Relaxed structures from a DFT study of these cases:
- HfCl4 adsorbed on a full inhibitor layer of butanethiol (bound by BuSH → C4H9S* + H*; 5.1 per nm²) on bare C54-TiSi2(001)
- the reaction HfCl4 → HfCl3* + Cl* at a full inhibitor layer of butanethiol (bound by BuSH → C4H9S* + H*; 5.1 per nm²) on bare C54-TiSi2(001)
- the reaction [C4H9S]* + HfCl4 → Cl* + [C4H9S]HfCl3 at a full inhibitor layer of butanethiol (bound by BuSH → C4H9S* + H*; 5.1 per nm²) on bare C54-TiSi2(001)
- HfCl4 adsorbed on a full inhibitor layer of butanethiol (bound by BuSH → C4H9S* + H*; 5.1 per nm²), less one molecule per cell, on bare C54-TiSi2(001)
- the reaction [C4H9S]* + HfCl4 → Cl* + [C4H9S]HfCl3 at a full inhibitor layer of butanethiol (bound by BuSH → C4H9S* + H*; 5.1 per nm²), less one molecule per cell, on bare C54-TiSi2(001)

They can include metastable forms and reference structures, such as a clean host or a free molecule. Learned potentials proposed many of the starting structures, and made any amorphous part.

A slab (C28Cl4H70HfS7Si64Ti32), relaxed in r2SCAN+rVV10 with the first 48 atoms held:
206
Lattice="12.5473 0 0 -1.763 12.492 0 0 0 30" pbc="T T F"
Si 4.962 0.254 6
Ti 2.242 0.781 6
Si 12.07 1.307 6
Si 9.447 1.816 6
Ti 6.727 2.342 6
Si 4.008 2.869 6
Si 1.384 3.377 6
Ti 11.212 3.904 6
Si 8.493 4.43 6
Si 5.869 4.939 6
Ti 3.15 5.465 6
Si 0.43 5.992 6
Si 10.354 6.5 6
Ti 7.634 7.027 6
Si 4.915 7.553 6
Si 2.292 8.062 6
Ti -0.428 8.588 6
Si 9.4 9.115 6
Si 6.776 9.623 6
Ti 4.057 10.15 6
Si 1.338 10.676 6
Si -1.286 11.184 6
Ti 8.542 11.711 6
Si 5.822 12.238 6
Ti 0 0 8.127
Si 9.828 0.527 8.127
Si 7.204 1.035 8.127
Ti 4.485 1.562 8.127
Si 1.765 2.088 8.127
Si 11.689 2.596 8.127
Ti 8.97 3.123 8.127
Si 6.25 3.65 8.127
Si 3.627 4.158 8.127
Ti 0.907 4.684 8.127
Si 10.735 5.211 8.127
Si 8.112 5.719 8.127
Ti 5.392 6.246 8.127
Si 2.673 6.773 8.127
Si 0.049 7.281 8.127
Ti 9.877 7.808 8.127
Si 7.158 8.334 8.127
Si 4.534 8.842 8.127
Ti 1.815 9.369 8.127
Si -0.905 9.896 8.127
Si 9.019 10.404 8.127
Ti 6.299 10.931 8.127
Si 3.58 11.457 8.127
Si 0.956 11.965 8.127
Si 3.572 0.475 10.216
Ti 7.221 4.659 10.249
Si 8.935 6.812 10.245
Si 0.892 8.291 10.242
Si 5.321 9.845 10.211
Si 0.902 1.059 10.268
Ti 10.759 1.574 10.332
Si 8.039 2.068 10.305
Si 5.446 2.576 10.345
Ti 2.691 3.15 10.316
Si -0.014 3.644 10.251
Si 9.932 4.166 10.251
Si 4.503 5.179 10.345
Si 1.822 5.744 10.252
Ti -0.884 6.258 10.277
Si 6.294 7.242 10.266
Ti 3.616 7.783 10.26
Si 10.75 8.861 10.26
Si 2.765 10.389 10.319
Ti 0.005 10.944 10.331
Si 9.851 11.451 10.259
Si 7.248 12.013 10.281
Ti 4.517 12.465 10.335
Ti 8.043 9.426 10.371
Si 3.06 1.612 12.218
Si 5.693 11.109 12.169
Si 11.4 0.169 12.322
Si -0.421 4.832 12.277
Si 6.906 6.032 12.258
Si 2.768 8.927 12.321
Si 0.375 9.414 12.292
Si 7.757 3.375 12.365
Si 2.141 4.541 12.444
Ti 9.472 5.471 12.426
Si 3.824 6.458 12.419
Si 11.001 7.553 12.407
Si 8.4 8.024 12.437
Ti 5.746 8.532 12.395
Si 5.577 1.118 12.521
Ti 0.517 2.35 12.496
Si 10.364 2.97 12.492
Ti 1.198 6.962 12.494
Ti 10.333 10.065 12.46
Ti 2.192 11.628 12.472
Si -0.443 12.344 12.49
Ti 8.562 0.846 12.55
Ti 4.919 3.836 12.58
Si 7.96 10.935 12.691
H 5.992 5.466 13.322
H 6.89 1.033 13.511
H 4.736 7.2 13.492
H 4.926 0.157 13.647
H 5.398 2.343 13.621
H 10.549 6.503 13.584
H 7.235 8.429 13.589
S 4.028 9.934 13.843
S 2.436 3.25 14.252
S 11.476 2.234 14.38
S 0.396 11.391 14.359
S 8.502 4.737 14.537
S 8.935 10.037 14.592
S 0.557 6.742 14.758
Cl 8.78 0.85 15.037
Hf 6.954 2.539 14.969
Cl 5.278 4.383 15.198
H 7.492 6.834 15.176
H -0.957 8.536 15.224
H 11.866 4.402 15.399
H 2.931 8.436 15.393
H 0.702 9.034 15.497
C 3.69 9.211 15.526
H 9.339 12.287 15.464
H 2.937 0.799 15.627
H 5.275 7.774 15.561
C 11.363 3.482 15.711
H 2.794 5.118 15.672
C 8.009 6.046 15.73
C -0.006 8.223 15.669
C 2.18 0.039 15.812
H 10.3 3.695 15.815
H 9.812 7.203 15.804
H 1.192 0.506 15.861
C 2.276 4.175 15.854
C 9.337 11.281 15.887
Cl 5.5 0.904 16.039
H 1.224 4.401 15.995
H 5.783 9.399 16.006
C 4.977 8.665 16.124
H 3.285 10.05 16.093
H 10.356 11.036 16.2
H 7.306 5.566 16.406
C 9.204 6.599 16.482
H 7.32 11.182 16.604
H 3.789 2.896 16.712
H 9.833 5.775 16.833
H 0.348 2.493 16.873
H 1.648 11.143 16.886
C 11.892 2.905 17.011
C 2.886 3.422 17.023
C 8.328 11.102 17.019
C 0.729 11.716 17.056
Cl 7.712 3.082 17.241
C -0.156 7.946 17.157
H -0.066 10.979 17.22
H 11.252 2.071 17.308
H -0.783 7.061 17.308
H 7.938 8.101 17.343
H 2.195 2.658 17.382
H 1.725 6.949 17.388
H 8.43 10.087 17.408
C 4.827 8.312 17.606
H -0.697 8.79 17.608
C 8.737 7.431 17.679
H 3.964 7.653 17.74
H 1.776 8.67 17.735
H 10.005 0.609 17.818
H 0.004 4.788 17.822
H 3.902 5.152 17.781
H 5.703 7.727 17.903
C 1.173 7.764 17.872
H 9.558 8.075 18.011
C 11.907 3.952 18.121
H 10.626 12.389 18.125
H 3.552 0.711 18.185
C 3.244 4.366 18.169
H 10.897 4.362 18.231
C 8.476 12.092 18.171
C 2.677 0.069 18.313
H 3.831 10.142 18.26
H 1.816 0.734 18.442
H 5.584 10.18 18.4
H 2.342 4.867 18.539
C 4.707 9.536 18.505
H 7.442 5.912 18.565
C 9.853 12.048 18.817
H 4.862 3.159 18.947
C 8.252 6.587 18.851
H 7.71 11.856 18.917
H 10.108 11.028 19.122
H 9.062 5.964 19.24
C 3.944 3.632 19.306
H 0.816 2.924 19.362
C 1.014 7.476 19.357
C -0.174 3.38 19.452
H 0.423 6.57 19.518
H 1.924 11.015 19.452
H 4.623 9.249 19.555
C 1.072 11.692 19.553
H 11.67 0.191 19.702
H 3.305 2.851 19.725
H 7.892 7.216 19.668
H 0.18 11.08 19.716
H 11.683 2.611 19.805
H 1.981 7.333 19.844
H 0.503 8.298 19.863
H 4.21 4.314 20.116
H -0.113 4.152 20.222
H 1.231 12.296 20.447

A slab (C28Cl4H70HfS7Si64Ti32), relaxed in r2SCAN+rVV10 with the first 48 atoms held:
206
Lattice="12.5473 0 0 -1.763 12.492 0 0 0 30" pbc="T T F"
Si 4.962 0.254 6
Ti 2.242 0.781 6
Si 12.07 1.307 6
Si 9.447 1.816 6
Ti 6.727 2.342 6
Si 4.008 2.869 6
Si 1.384 3.377 6
Ti 11.212 3.904 6
Si 8.493 4.43 6
Si 5.869 4.939 6
Ti 3.15 5.465 6
Si 0.43 5.992 6
Si 10.354 6.5 6
Ti 7.634 7.027 6
Si 4.915 7.553 6
Si 2.292 8.062 6
Ti -0.428 8.588 6
Si 9.4 9.115 6
Si 6.776 9.623 6
Ti 4.057 10.15 6
Si 1.338 10.676 6
Si -1.286 11.184 6
Ti 8.542 11.711 6
Si 5.822 12.238 6
Ti 0 0 8.127
Si 9.828 0.527 8.127
Si 7.204 1.035 8.127
Ti 4.485 1.562 8.127
Si 1.765 2.088 8.127
Si 11.689 2.596 8.127
Ti 8.97 3.123 8.127
Si 6.25 3.65 8.127
Si 3.627 4.158 8.127
Ti 0.907 4.684 8.127
Si 10.735 5.211 8.127
Si 8.112 5.719 8.127
Ti 5.392 6.246 8.127
Si 2.673 6.773 8.127
Si 0.049 7.281 8.127
Ti 9.877 7.808 8.127
Si 7.158 8.334 8.127
Si 4.534 8.842 8.127
Ti 1.815 9.369 8.127
Si -0.905 9.896 8.127
Si 9.019 10.404 8.127
Ti 6.299 10.931 8.127
Si 3.58 11.457 8.127
Si 0.956 11.965 8.127
Si 3.577 0.503 10.247
Si 8.064 2.06 10.246
Si -0.004 3.633 10.247
Ti 7.171 4.657 10.234
Si 6.309 7.262 10.243
Ti 3.622 7.781 10.25
Si 0.918 8.291 10.203
Si 5.299 9.825 10.188
Si 7.303 12.017 10.246
Si 0.94 1.068 10.26
Ti 10.77 1.565 10.315
Si 5.418 2.573 10.293
Ti 2.727 3.124 10.349
Si 9.853 4.223 10.258
Si 1.848 5.706 10.25
Si 8.938 6.805 10.315
Si 10.757 8.841 10.279
Si 2.752 10.367 10.306
Ti 0.028 10.95 10.316
Si 9.872 11.461 10.267
Si 4.466 5.193 10.362
Ti -0.877 6.264 10.368
Ti 4.53 12.435 10.353
Ti 8.049 9.429 10.512
Si 6.031 11.011 12.082
H 3.907 12.178 12.084
Si 0.449 9.406 12.232
Si 11.465 0.201 12.346
Si 3.222 1.626 12.312
Si 10.283 3.072 12.303
Si 7.716 3.301 12.26
Si -0.325 4.767 12.33
Si 6.667 5.941 12.274
Si 2.801 8.921 12.33
Si 3.783 6.562 12.427
Ti 1.254 6.944 12.399
Ti 5.651 8.497 12.412
Ti 10.471 10.153 12.406
Ti 2.177 11.614 12.438
Ti 8.573 0.87 12.541
Si 5.957 1.407 12.452
Ti 0.45 2.315 12.486
Si 2.231 4.491 12.499
Ti 9.304 5.472 12.507
Si 8.116 7.859 12.509
Si -0.38 12.391 12.468
Ti 5.068 3.806 12.62
Si 11.276 7.7 12.585
Si 8.167 11.002 12.893
H 5.872 5.301 13.486
H 9.148 7.189 13.461
H 6.853 0.735 13.563
H 4.721 7.232 13.55
H 7.049 8.354 13.705
S 3.96 10.077 13.851
H 6.101 3.41 14.174
S 0.468 11.355 14.341
S 3.169 3.712 14.358
S -0.241 6.829 14.462
S 9.09 9.976 14.605
S -0.023 1.929 14.768
S 8.996 4.992 14.932
Cl 8.916 1.567 14.965
H 11.486 4.067 15.015
H 2.896 8.408 15.229
H 2.64 1.024 15.35
H 9.647 7.216 15.396
H 0.513 8.946 15.371
C 3.404 9.35 15.457
H 9.528 12.191 15.508
H 2.027 5.413 15.59
H 3.785 5.673 15.644
C -0.401 3.486 15.657
C 2.995 4.927 15.729
H 7.924 6.996 15.714
C -0.122 8.143 15.743
C 0.985 12.485 15.698
H 0.532 4.045 15.754
H 2.049 12.286 15.837
Hf 7.254 3.277 15.912
C 8.915 6.569 15.88
H -1.129 8.55 15.875
H 2.677 10.057 15.865
C 9.311 11.211 15.942
H 5.243 8.377 15.994
Cl 5.698 1.518 16.294
H 7.22 11.57 16.258
C 4.58 9.152 16.396
H 5.17 10.074 16.46
H 10.201 10.881 16.486
Cl 6.093 5.229 16.603
C 8.085 11.228 16.837
H 0.969 0.152 16.877
H 10.716 2.501 16.906
H 1.431 7.19 16.88
C 11.483 3.271 17.005
H 2.28 3.387 17.031
H 4.014 3.576 17.04
C 3.078 4.136 17.025
C 0.409 7.549 17.038
C 0.205 12.208 16.97
H 0.066 11.128 17.087
H 7.86 10.21 17.17
H 10.936 4.187 17.252
H -0.184 6.668 17.311
C 9.222 6.462 17.359
H 10.251 6.115 17.501
H 9.675 8.564 17.535
H 10.216 0.666 17.689
H 3.384 7.921 17.686
H 8.573 5.729 17.841
C 4.085 8.756 17.784
H 0.449 2.041 17.917
H 8.007 8.147 17.87
H 1.034 9.403 17.935
C 9.039 7.819 18.03
C 8.28 12.138 18.042
H 2.818 1.338 18.11
Cl 8.222 3.014 18.053
C 2.674 0.257 18.21
C -0.129 2.941 18.156
H 3.74 5.792 18.22
C 0.393 8.551 18.189
H 3.512 9.589 18.209
H 0.596 3.754 18.26
C 2.992 4.995 18.279
H 2.013 5.483 18.329
H -0.621 8.953 18.301
H 1.918 12.321 18.267
H 5.738 7.479 18.355
H 6.167 12.388 18.442
H 9.186 11.837 18.585
C 5.212 8.362 18.726
H 5.939 9.172 18.822
C 7.08 12.116 18.978
H 10.987 1.923 19.437
H 6.94 11.122 19.41
H 0.896 0.369 19.451
C 11.685 2.76 19.479
H 4.223 3.719 19.517
C 3.229 4.172 19.538
H 1.898 7.628 19.453
C 9.341 7.785 19.521
C 0.855 7.946 19.508
C 0.139 12.434 19.484
H 2.497 3.364 19.624
H 0.033 11.354 19.617
H 11.103 3.652 19.723
H 10.372 7.473 19.707
H 4.834 8.133 19.724
H 8.962 0.333 19.799
H 0.258 7.068 19.768
H 8.685 7.075 20.032
H 9.2 8.765 19.981
H -0.165 2.578 20.3
H 0.767 8.664 20.325
H 2.405 0.341 20.366
H 3.155 4.786 20.438

A slab (C28H70S7Si64Ti32), relaxed in r2SCAN+rVV10 with the first 48 atoms held:
201
Lattice="12.5473 0 0 -1.763 12.492 0 0 0 27.5" pbc="T T F"
Si 4.962 0.254 6
Ti 2.242 0.781 6
Si 12.07 1.307 6
Si 9.447 1.816 6
Ti 6.727 2.342 6
Si 4.008 2.869 6
Si 1.384 3.377 6
Ti 11.212 3.904 6
Si 8.493 4.43 6
Si 5.869 4.939 6
Ti 3.15 5.465 6
Si 0.43 5.992 6
Si 10.354 6.5 6
Ti 7.634 7.027 6
Si 4.915 7.553 6
Si 2.292 8.062 6
Ti -0.428 8.588 6
Si 9.4 9.115 6
Si 6.776 9.623 6
Ti 4.057 10.15 6
Si 1.338 10.676 6
Si -1.286 11.184 6
Ti 8.542 11.711 6
Si 5.822 12.238 6
Ti 0 0 8.127
Si 9.828 0.527 8.127
Si 7.204 1.035 8.127
Ti 4.485 1.562 8.127
Si 1.765 2.088 8.127
Si 11.689 2.596 8.127
Ti 8.97 3.123 8.127
Si 6.25 3.65 8.127
Si 3.627 4.158 8.127
Ti 0.907 4.684 8.127
Si 10.735 5.211 8.127
Si 8.112 5.719 8.127
Ti 5.392 6.246 8.127
Si 2.673 6.773 8.127
Si 0.049 7.281 8.127
Ti 9.877 7.808 8.127
Si 7.158 8.334 8.127
Si 4.534 8.842 8.127
Ti 1.815 9.369 8.127
Si -0.905 9.896 8.127
Si 9.019 10.404 8.127
Ti 6.299 10.931 8.127
Si 3.58 11.457 8.127
Si 0.956 11.965 8.127
Si 3.582 0.509 10.236
Si 8.067 2.077 10.231
Si 0.005 3.636 10.245
Si 6.304 7.273 10.246
Ti 3.59 7.796 10.23
Si 0.866 8.304 10.245
Si 0.95 1.031 10.264
Ti 10.778 1.555 10.3
Si 5.431 2.572 10.307
Ti 2.719 3.147 10.345
Si 9.901 4.177 10.272
Ti 7.195 4.686 10.258
Si 4.483 5.206 10.309
Si 1.827 5.722 10.277
Ti 11.66 6.25 10.322
Si 8.921 6.781 10.285
Si 10.745 8.872 10.278
Ti 8.087 9.348 10.256
Si 5.349 9.916 10.279
Si 2.753 10.386 10.293
Ti 0.014 10.929 10.35
Si 9.852 11.422 10.274
Si 7.198 11.978 10.309
Ti 6.267 -0.001 10.354
H 3.998 12.251 12.119
Si 7.213 10.611 12.233
Si 11.497 0.22 12.334
Si 3.225 1.633 12.283
Si 10.279 2.98 12.338
Si 7.754 3.315 12.259
Si -0.364 4.774 12.316
Si 6.782 6.016 12.346
Si 2.742 8.982 12.285
Si 0.276 9.371 12.338
Ti 0.483 2.327 12.446
Si 3.877 6.516 12.361
Si 10.945 7.587 12.427
Si 8.356 8.096 12.448
Ti 5.721 8.538 12.379
Ti 2.263 11.665 12.408
Ti 8.568 0.876 12.458
Ti 4.969 3.846 12.493
Si 2.23 4.536 12.532
Ti 9.424 5.469 12.54
Ti 1.224 6.95 12.486
Ti 10.163 10.114 12.475
Si -0.327 12.364 12.527
Si 6.019 1.512 12.587
H 5.957 5.223 13.475
H 4.728 7.289 13.51
H 10.553 6.608 13.636
H 7.228 8.596 13.618
H 6.961 0.829 13.693
S 4.092 10.125 13.658
H 5.641 2.641 13.754
Si 8.289 11.812 13.927
S 3.301 3.783 14.408
S 0.779 11.52 14.439
S -0.089 1.869 14.704
S 8.59 5.046 14.722
S 0.671 6.506 14.742
S 9.368 10.193 14.936
H 3.861 6.037 15.044
H 4.178 0.673 15.138
H 11.752 4.129 15.205
H 9.034 7.386 15.205
H 2.521 1.259 15.337
H 3.469 8.439 15.273
C 3.684 9.508 15.34
H 10.46 2.95 15.445
H 0.736 8.856 15.35
C 3.179 0.402 15.492
C 11.519 3.148 15.624
C 3.672 5.115 15.601
H 2.774 10.027 15.651
C 8.674 6.535 15.786
C 0.318 7.954 15.802
H -0.771 8.077 15.829
H 10.858 11.908 15.779
H 5.745 4.574 15.876
H 5.721 9.209 15.959
H 7.651 6.765 16.103
H 5.155 10.857 16.147
H 2.763 5.262 16.187
C 10.359 11.05 16.228
C 4.854 9.809 16.264
C 4.85 4.745 16.485
H -1.429 10.316 16.511
H 10.592 6.11 16.655
H 1.403 2.847 16.897
C 1.453 12.47 16.949
H 4.637 3.804 17.004
H 0.891 4.515 16.99
C 9.562 6.282 16.993
H 5.411 6.759 16.978
C 11.834 3.114 17.109
H 1.959 7.582 17.135
H 2.057 11.562 17.057
H 8.79 12.23 17.082
C 0.874 7.73 17.201
H 0.443 12.208 17.28
C 0.719 3.524 17.423
C 9.501 11.46 17.409
H 11.629 2.114 17.509
H 9.246 5.357 17.487
C 5.125 5.842 17.509
H 9.954 8.327 17.536
H 4.824 1.272 17.555
H 11.142 3.799 17.615
H 0.467 6.797 17.611
H 3.232 1.986 17.72
C 4.512 9.536 17.724
H 0.954 9.815 17.713
H 4.123 8.518 17.823
H 8.903 10.61 17.757
C 3.793 1.057 17.858
H 7.134 5.19 17.976
H 4.198 6.075 18.048
C 9.518 7.432 17.993
H 3.7 10.204 18.036
H 0.182 0.334 18.191
H 8.472 7.682 18.205
C 0.577 8.885 18.151
H -0.507 9.01 18.239
H 6.521 9.034 18.352
C 6.212 5.45 18.499
C 5.716 9.718 18.637
H 6.111 10.735 18.568
C 10.348 11.999 18.558
C 1.025 3.536 18.912
H -1.502 11.22 18.89
H 2.059 3.832 19.11
H 5.908 4.577 19.082
H 11.264 6.784 19.104
H 6.434 6.26 19.198
C 3.751 0.64 19.322
C 10.234 7.093 19.293
H 10.586 0.783 19.421
H 0.873 2.548 19.356
H 0.372 4.235 19.443
H 2.268 8.58 19.474
C 1.181 8.681 19.533
H 2.555 12.211 19.485
H 2.722 0.453 19.641
H 5.463 9.523 19.681
C 9.497 12.471 19.729
H 9.733 6.267 19.804
H 4.167 1.409 19.975
H 0.79 7.775 20.002
H 10.261 7.945 19.978
H 8.883 11.655 20.118
H 0.961 9.521 20.195
H 11.875 0.356 20.548

A slab (C28H70S7Si64Ti32), relaxed in r2SCAN+rVV10 with the first 48 atoms held:
201
Lattice="12.5473 0 0 -1.763 12.492 0 0 0 27.5" pbc="T T F"
Si 4.962 0.254 6
Ti 2.242 0.781 6
Si 12.07 1.307 6
Si 9.447 1.816 6
Ti 6.727 2.342 6
Si 4.008 2.869 6
Si 1.384 3.377 6
Ti 11.212 3.904 6
Si 8.493 4.43 6
Si 5.869 4.939 6
Ti 3.15 5.465 6
Si 0.43 5.992 6
Si 10.354 6.5 6
Ti 7.634 7.027 6
Si 4.915 7.553 6
Si 2.292 8.062 6
Ti -0.428 8.588 6
Si 9.4 9.115 6
Si 6.776 9.623 6
Ti 4.057 10.15 6
Si 1.338 10.676 6
Si -1.286 11.184 6
Ti 8.542 11.711 6
Si 5.822 12.238 6
Ti 0 0 8.127
Si 9.828 0.527 8.127
Si 7.204 1.035 8.127
Ti 4.485 1.562 8.127
Si 1.765 2.088 8.127
Si 11.689 2.596 8.127
Ti 8.97 3.123 8.127
Si 6.25 3.65 8.127
Si 3.627 4.158 8.127
Ti 0.907 4.684 8.127
Si 10.735 5.211 8.127
Si 8.112 5.719 8.127
Ti 5.392 6.246 8.127
Si 2.673 6.773 8.127
Si 0.049 7.281 8.127
Ti 9.877 7.808 8.127
Si 7.158 8.334 8.127
Si 4.534 8.842 8.127
Ti 1.815 9.369 8.127
Si -0.905 9.896 8.127
Si 9.019 10.404 8.127
Ti 6.299 10.931 8.127
Si 3.58 11.457 8.127
Si 0.956 11.965 8.127
Si -0.007 3.641 10.245
Si 5.32 9.84 10.21
Si 3.577 0.508 10.264
Si 0.922 1.04 10.258
Ti 10.773 1.566 10.314
Si 8.036 2.1 10.26
Si 5.436 2.581 10.299
Ti 2.687 3.156 10.313
Si 9.92 4.161 10.252
Ti 7.216 4.657 10.267
Si 4.492 5.183 10.307
Si 1.825 5.73 10.277
Ti -0.882 6.25 10.288
Si 8.918 6.794 10.259
Si 6.307 7.24 10.268
Ti 3.607 7.801 10.251
Si 0.886 8.293 10.251
Si 10.745 8.849 10.262
Si 2.753 10.414 10.315
Ti 0.011 10.94 10.333
Si 9.877 11.428 10.251
Si 7.249 11.994 10.251
Ti 8.047 9.412 10.403
Ti 4.529 12.485 10.395
Si 5.686 11.087 12.178
Si 11.426 0.144 12.292
Si 3.166 1.691 12.273
Si -0.429 4.791 12.287
Si 6.768 5.936 12.319
Si 3.844 6.462 12.348
Si 2.744 8.961 12.3
Si 0.342 9.411 12.305
Ti 8.567 0.854 12.405
Ti 0.464 2.317 12.421
Si 10.311 2.954 12.448
Si 7.753 3.348 12.404
Ti 9.431 5.451 12.439
Si 10.952 7.527 12.404
Ti 5.717 8.501 12.416
Ti 10.303 10.045 12.449
Ti 4.931 3.775 12.483
Si 2.187 4.523 12.507
Ti 1.203 6.96 12.503
Si 8.356 7.968 12.473
Ti 2.304 11.686 12.487
Si -0.358 12.374 12.496
Si 5.886 1.213 12.738
Si 7.956 10.973 12.697
H 5.957 5.173 13.475
H 4.758 7.199 13.477
H 10.544 6.469 13.595
H 7.216 8.384 13.639
H 5.066 0.224 13.724
H 7.182 0.886 13.713
H 5.55 2.445 13.698
S 4.027 9.94 13.831
S 11.45 2.207 14.4
S 3.229 3.693 14.382
S 0.615 11.523 14.409
S 8.519 4.404 14.486
S 8.866 10.115 14.612
S 0.633 6.719 14.812
H -1.059 8.402 15.048
H 11.639 4.514 15.111
H 4.128 5.804 15.164
H 9.13 7.219 15.226
H 9.178 0.188 15.307
H 6.935 6.105 15.257
H 0.538 9.071 15.334
H 9.846 12.246 15.286
H 2.055 1.229 15.357
H 2.933 8.42 15.375
C 3.527 9.328 15.517
C 2.651 0.361 15.648
H 3.704 0.645 15.588
C 11.529 3.556 15.63
C 3.598 4.976 15.644
C -0.106 8.22 15.559
C 7.807 5.61 15.695
C 9.167 11.527 15.747
H 5.294 8.208 15.94
H 2.894 10.122 15.917
H 2.647 5.355 16.028
H 1.071 3.498 16.141
H 10.555 3.551 16.125
C 8.86 6.628 16.106
H 5.48 9.933 16.181
C 7.867 12.184 16.178
H 5.353 3.916 16.305
C 4.787 9.097 16.333
H 9.772 6.103 16.417
H 7.472 5.007 16.542
H 7.152 11.414 16.491
H 8.307 2.104 16.602
C 0.104 3.345 16.634
H 9.68 11.072 16.601
C 4.427 4.317 16.735
H 10.654 1.367 17.04
H 0.1 2.309 16.999
H 7.421 7.983 16.952
C 0.527 12.356 17.039
H 3.876 3.454 17.125
C -0.334 8.116 17.057
H -0.562 12.249 17.119
C 8.397 7.564 17.221
H 0.943 11.352 17.195
C 9.815 0.714 17.294
H -0.999 7.275 17.281
H 9.083 8.416 17.262
H -0.026 5.326 17.423
H -0.871 9.024 17.368
C 8.565 1.557 17.515
H 5.419 6.058 17.531
H 1.492 7.101 17.554
H 1.593 8.848 17.628
H 7.706 0.933 17.781
C -0.042 4.304 17.811
C 4.519 8.941 17.83
H 2.428 1.808 17.942
C 4.754 5.261 17.886
C 0.946 7.998 17.87
H 3.901 0.865 18.045
H 3.779 8.152 17.993
C 2.809 0.798 18.125
H 3.111 10.589 18.107
H 10.095 0.196 18.219
H 3.836 5.758 18.221
H 8.709 2.286 18.316
H 11.519 4.16 18.27
H 5.442 8.594 18.306
H 4.801 11.029 18.343
H 2.037 4.26 18.422
C 4.067 10.234 18.5
H 7.668 6.036 18.594
C 8.337 6.899 18.59
H 6.295 3.994 18.742
C 1.045 4.127 18.862
H 9.328 6.547 18.892
C 5.389 4.52 19.055
H 1.009 3.126 19.301
H 7.982 7.591 19.357
C 0.693 7.957 19.37
C 2.419 0.34 19.523
H 4.699 3.77 19.452
H 1.332 0.295 19.631
H 0.04 7.122 19.632
H 3.945 10.098 19.576
H 0.943 4.85 19.673
H 0.206 8.875 19.71
H 1.05 11.834 19.73
H 5.656 5.196 19.869
H 1.622 7.843 19.933
H 2.802 1.016 20.289
